Relaxed structures: Ir(001) on LaPO4(010) (monazite structure)

The metal film is strained to fit the substrate, and the learned potential PET-MAD placed it. DFT then relaxed the substrate's upper half and the film's two nearest planes, with the rest of the film rigid.

The interface (48 Ir, 16 La, 64 O and 16 P atoms), relaxed in r2SCAN+rVV10:
144
Lattice="-8.277 0 0 -0.5281 -10.4189 0 0 0 32.6822" pbc="T T F"
O -1.736 -5.684 5.5
O -5.61 -0.474 5.5
O -7.62 -6.499 6.146
O -3.218 -1.29 6.146
P -0.849 -6.452 6.48
P -4.724 -1.242 6.48
La -7.26 -9.073 6.584
La -2.857 -3.864 6.584
O -1.267 -7.938 6.654
O -5.141 -2.728 6.654
O -4.782 -5.45 6.805
O -0.38 -0.24 6.805
O -5.122 -8.014 6.962
O -0.72 -2.805 6.962
La -3.034 -9.479 7.718
P -4.79 -6.699 7.71
La -6.908 -4.27 7.718
P -0.388 -1.489 7.71
O -0.927 -5.627 7.815
O -4.801 -0.417 7.815
O -3.403 -6.979 8.296
O -7.277 -1.769 8.296
O -5.848 -6.371 8.793
O -1.446 -1.162 8.793
O -7.438 -9.247 8.957
O -3.036 -4.038 8.957
O -1.579 -8.7 9.569
O -5.453 -3.491 9.569
O -4.081 -9.74 10.045
La -1.92 -6.073 10.035
O -7.956 -4.531 10.045
La -5.795 -0.864 10.035
P -8.402 -8.757 10.058
P -4 -3.548 10.058
O -8.059 -7.334 10.493
O -3.657 -2.124 10.493
O -3.864 -7.331 10.982
O -7.739 -2.122 10.982
O -8.297 -9.797 11.201
O -3.894 -4.588 11.201
P -4.237 -8.787 11.26
La -6.051 -6.144 11.271
P -8.111 -3.577 11.26
La -1.649 -0.934 11.271
O -5.743 -8.741 11.612
O -1.34 -3.531 11.612
O -3.351 -9.386 12.364
O -7.226 -4.177 12.364
O -1.58 -6.242 12.478
O -5.454 -1.033 12.478
O -7.471 -6.884 13.24
O -3.065 -1.684 13.225
La -7.163 -9.491 13.581
P -0.7 -6.836 13.59
O -4.925 -5.838 13.641
La -2.76 -4.275 13.562
P -4.567 -1.627 13.584
O -0.544 -0.614 13.629
O -1.072 -8.291 13.883
O -4.946 -3.079 13.872
O -5.17 -8.294 14.382
O -0.758 -3.075 14.39
La -3.012 -9.542 14.806
P -4.821 -6.864 14.803
O -0.861 -5.876 14.8
La -6.874 -4.349 14.774
P -0.42 -1.637 14.791
O -4.708 -0.668 14.802
O -3.347 -6.939 15.245
O -7.222 -1.671 15.223
O -5.752 -6.345 15.909
O -1.363 -1.124 15.896
O -3.048 -4.085 16
O -7.369 -9.251 16.061
O -1.548 -8.65 16.598
O -5.468 -3.415 16.564
O -7.846 -4.845 17.017
O -4.072 -9.979 17.136
La -1.96 -6.15 17.113
P -4.053 -3.686 17.105
La -5.816 -0.969 17.122
P -8.413 -8.908 17.156
O -3.692 -2.337 17.766
O -8.062 -7.579 17.862
O -3.859 -7.583 18.005
O -7.701 -2.43 17.96
O -8.383 -10.141 18.079
O -4.064 -4.888 18.062
P -8.118 -3.883 18.185
P -4.036 -9.054 18.365
La -6.007 -6.412 18.397
La -1.583 -1.301 18.361
O -1.345 -3.91 18.451
O -5.407 -9.231 19.073
O -2.849 -9.543 19.226
O -7.282 -4.501 19.336
Ir -5.452 -9.433 21.258
Ir -2.546 -9.421 21.305
Ir -7.838 -4.227 21.342
Ir -8.117 -9.439 21.397
Ir -7.964 -6.858 21.402
Ir -5.221 -6.803 21.407
Ir -2.451 -6.798 21.385
Ir -5.032 -4.227 21.412
Ir -2.331 -4.218 21.381
Ir -7.709 -1.603 21.385
Ir -4.942 -1.646 21.375
Ir -2.172 -1.641 21.409
Ir -6.635 -8.137 23.229
Ir -3.884 -8.143 23.216
Ir -1.179 -8.141 23.22
Ir -6.535 -5.527 23.241
Ir -0.991 -5.521 23.222
Ir -6.391 -2.923 23.229
Ir -3.631 -2.912 23.247
Ir -0.832 -2.93 23.225
Ir -6.23 -0.313 23.213
Ir -3.527 -0.295 23.189
Ir -0.772 -0.318 23.223
Ir -3.743 -5.525 23.25
Ir -8.101 -9.434 25.185
Ir -5.342 -9.434 25.185
Ir -2.583 -9.434 25.185
Ir -7.969 -6.829 25.185
Ir -5.21 -6.829 25.185
Ir -2.451 -6.829 25.185
Ir -7.837 -4.224 25.185
Ir -5.078 -4.224 25.185
Ir -2.319 -4.224 25.185
Ir -7.705 -1.62 25.185
Ir -4.946 -1.62 25.185
Ir -2.187 -1.62 25.185
Ir -6.655 -8.131 27.102
Ir -3.896 -8.131 27.102
Ir -1.137 -8.131 27.102
Ir -6.523 -5.527 27.102
Ir -3.764 -5.527 27.102
Ir -1.005 -5.527 27.102
Ir -6.391 -2.922 27.102
Ir -3.632 -2.922 27.102
Ir -0.873 -2.922 27.102
Ir -6.259 -0.317 27.102
Ir -3.5 -0.317 27.102
Ir -0.741 -0.317 27.102

The substrate's slab alone (16 La, 64 O and 16 P atoms), relaxed in r2SCAN+rVV10:
96
Lattice="-8.277 0 0 -0.5281 -10.4189 0 0 0 32.6822" pbc="T T F"
O -1.736 -5.684 5.5
O -5.61 -0.474 5.5
O -7.62 -6.499 6.146
O -3.218 -1.29 6.146
P -0.849 -6.452 6.48
P -4.724 -1.242 6.48
La -7.26 -9.073 6.584
La -2.857 -3.864 6.584
O -1.267 -7.938 6.654
O -5.141 -2.728 6.654
O -4.782 -5.45 6.805
O -0.38 -0.24 6.805
O -5.122 -8.014 6.962
O -0.72 -2.805 6.962
La -3.034 -9.479 7.718
P -4.79 -6.699 7.71
La -6.908 -4.27 7.718
P -0.388 -1.489 7.71
O -0.927 -5.627 7.815
O -4.801 -0.417 7.815
O -3.403 -6.979 8.296
O -7.277 -1.769 8.296
O -5.848 -6.371 8.793
O -1.446 -1.162 8.793
O -7.438 -9.247 8.957
O -3.036 -4.038 8.957
O -1.579 -8.7 9.569
O -5.453 -3.491 9.569
O -4.081 -9.74 10.045
La -1.92 -6.073 10.035
O -7.956 -4.531 10.045
La -5.795 -0.864 10.035
P -8.402 -8.757 10.058
P -4 -3.548 10.058
O -8.059 -7.334 10.493
O -3.657 -2.124 10.493
O -3.864 -7.331 10.982
O -7.739 -2.122 10.982
O -8.297 -9.797 11.201
O -3.894 -4.588 11.201
P -4.237 -8.787 11.26
La -6.051 -6.144 11.271
P -8.111 -3.577 11.26
La -1.649 -0.934 11.271
O -5.743 -8.741 11.612
O -1.34 -3.531 11.612
O -3.351 -9.386 12.364
O -7.226 -4.177 12.364
O -1.58 -6.242 12.478
O -5.454 -1.033 12.478
O -7.465 -6.888 13.23
O -3.063 -1.678 13.23
La -7.158 -9.486 13.57
P -0.694 -6.842 13.581
O -4.912 -5.831 13.639
La -2.756 -4.276 13.57
P -4.569 -1.633 13.581
O -0.51 -0.622 13.639
O -1.067 -8.297 13.86
O -4.941 -3.088 13.86
O -5.151 -8.293 14.348
O -0.748 -3.084 14.348
La -3.012 -9.554 14.805
P -4.808 -6.87 14.781
O -0.85 -5.888 14.797
La -6.886 -4.345 14.805
P -0.405 -1.661 14.781
O -4.725 -0.678 14.797
O -3.353 -6.927 15.27
O -7.228 -1.718 15.27
O -5.77 -6.379 15.882
O -1.367 -1.17 15.882
O -7.366 -9.256 16.045
O -2.963 -4.046 16.045
O -1.532 -8.649 16.545
O -5.407 -3.439 16.545
O -4.007 -9.998 17.022
O -7.882 -4.789 17.022
P -8.421 -8.928 17.129
La -1.901 -6.148 17.121
P -4.018 -3.718 17.129
La -5.776 -0.939 17.121
O -8.089 -7.612 17.876
O -3.686 -2.402 17.876
O -8.428 -10.176 18.035
O -4.026 -4.966 18.035
O -3.667 -7.689 18.184
O -7.541 -2.48 18.184
La -5.95 -6.554 18.255
La -1.548 -1.345 18.255
P -4.085 -9.176 18.356
P -7.959 -3.967 18.356
O -5.591 -9.128 18.691
O -1.189 -3.918 18.691
O -3.201 -9.944 19.337
O -7.075 -4.735 19.337

The strained film alone (48 Ir atoms), relaxed in r2SCAN+rVV10:
48
Lattice="-8.277 0 0 -0.5281 -10.4189 0 0 0 32.6822" pbc="T T F"
Ir -7.709 -9.29 21.543
Ir -4.95 -9.29 21.543
Ir -2.191 -9.29 21.543
Ir -7.577 -6.685 21.543
Ir -4.818 -6.685 21.543
Ir -2.059 -6.685 21.543
Ir -7.445 -4.081 21.543
Ir -4.686 -4.081 21.543
Ir -1.927 -4.081 21.543
Ir -7.313 -1.476 21.543
Ir -4.554 -1.476 21.543
Ir -1.795 -1.476 21.543
Ir -6.263 -7.988 23.39
Ir -3.504 -7.988 23.39
Ir -0.745 -7.988 23.39
Ir -6.131 -5.383 23.39
Ir -3.372 -5.383 23.39
Ir -0.613 -5.383 23.39
Ir -5.999 -2.778 23.39
Ir -3.24 -2.778 23.39
Ir -0.481 -2.778 23.39
Ir -5.867 -0.174 23.39
Ir -3.108 -0.174 23.39
Ir -0.349 -0.174 23.39
Ir -7.707 -9.289 25.345
Ir -4.949 -9.289 25.345
Ir -2.189 -9.289 25.345
Ir -7.575 -6.684 25.345
Ir -4.817 -6.684 25.345
Ir -2.058 -6.684 25.345
Ir -7.443 -4.079 25.345
Ir -4.684 -4.079 25.345
Ir -1.925 -4.079 25.345
Ir -7.311 -1.475 25.345
Ir -4.552 -1.475 25.345
Ir -1.793 -1.475 25.345
Ir -6.262 -7.986 27.262
Ir -3.503 -7.986 27.262
Ir -0.744 -7.986 27.262
Ir -6.13 -5.382 27.262
Ir -3.371 -5.382 27.262
Ir -0.612 -5.382 27.262
Ir -5.998 -2.777 27.262
Ir -3.239 -2.777 27.262
Ir -0.48 -2.777 27.262
Ir -5.866 -0.172 27.262
Ir -3.107 -0.172 27.262
Ir -0.348 -0.172 27.262
